Relaxed crystal structures

Li4Ta3NbO12 (R3), relaxed in r2SCAN+rVV10:
{"group": "R3", "cell": {"a": 5.116, "c": 27.561}, "sites": [["Li", "3a", 0, 0, 0], ["Li", "3a", 0, 0, 0.249], ["Li", "3a", 0, 0, 0.4988], ["Li", "3a", 0, 0, 0.7484], ["Ta", "3a", 0, 0, 0.1407], ["Ta", "3a", 0, 0, 0.3908], ["Ta", "3a", 0, 0, 0.8907], ["Nb", "3a", 0, 0, 0.6404], ["O", "9b", 0.0438, 0.6998, 0.3569], ["O", "9b", 0.0447, 0.3445, 0.1069], ["O", "9b", 0.0448, 0.3443, 0.6067], ["O", "9b", 0.045, 0.7003, 0.8569]]}

Li3AlGeO5 (Pna21), relaxed in r2SCAN+rVV10:
{"group": "Pna2_1", "cell": {"a": 5.365, "b": 15.679, "c": 4.856}, "sites": [["Li", "4a", 0.1608, 0.0036, 0], ["Li", "4a", 0.1653, 0.1988, 0.0038], ["Li", "4a", 0.1797, 0.5994, 0.0026], ["Al", "4a", 0.1731, 0.7984, 0.0044], ["Ge", "4a", 0.1602, 0.4032, 0.9998], ["O", "4a", 0.1409, 0.2109, 0.4082], ["O", "4a", 0.1479, 0.6032, 0.4004], ["O", "4a", 0.1826, 0.9932, 0.3966], ["O", "4a", 0.1845, 0.8092, 0.3697], ["O", "4a", 0.1869, 0.3913, 0.3657]]}

Li5AlSi2O8 (C2), relaxed in r2SCAN+rVV10:
{"group": "C2", "cell": {"a": 7.169, "b": 7.202, "c": 6.214, "beta": 90.17}, "sites": [["Li", "2a", 0, 0, 0], ["Li", "2a", 0, 0.3552, 0], ["Li", "2b", 0, 0.3667, 0.5], ["Li", "4c", 0.1915, 0.6529, 0.7601], ["Al", "2b", 0, 0.997, 0.5], ["Si", "4c", 0.1751, 0.6674, 0.2463], ["O", "4c", 0.0265, 0.5014, 0.2516], ["O", "4c", 0.047, 0.8608, 0.2735], ["O", "4c", 0.1869, 0.1543, 0.5368], ["O", "4c", 0.2003, 0.1766, 0.9663]]}

Li5AlSi2O8 (Pc), relaxed in r2SCAN+rVV10:
{"group": "Pc", "cell": {"a": 7.676, "b": 5.361, "c": 7.657, "beta": 102.06}, "sites": [["Li", "2a", 0.875, 0.3402, 0.125], ["Li", "2a", 0.3567, 0.325, 0.6137], ["Li", "2a", 0.6011, 0.3386, 0.3675], ["Li", "2a", 0.1271, 0.3292, 0.8774], ["Li", "2a", 0.2428, 0.8296, 0.7513], ["Al", "2a", 0.7433, 0.853, 0.2483], ["Si", "2a", 0.9962, 0.825, 0.0043], ["Si", "2a", 0.4959, 0.836, 0.5013], ["O", "2a", 0.8212, 0.6974, 0.0748], ["O", "2a", 0.0407, 0.6648, 0.8419], ["O", "2a", 0.5752, 0.6997, 0.3359], ["O", "2a", 0.3436, 0.6696, 0.5572], ["O", "2a", 0.9242, 0.1093, 0.9339], ["O", "2a", 0.4467, 0.1214, 0.4499], ["O", "2a", 0.1596, 0.8439, 0.1716], ["O", "2a", 0.6712, 0.8439, 0.6736]]}
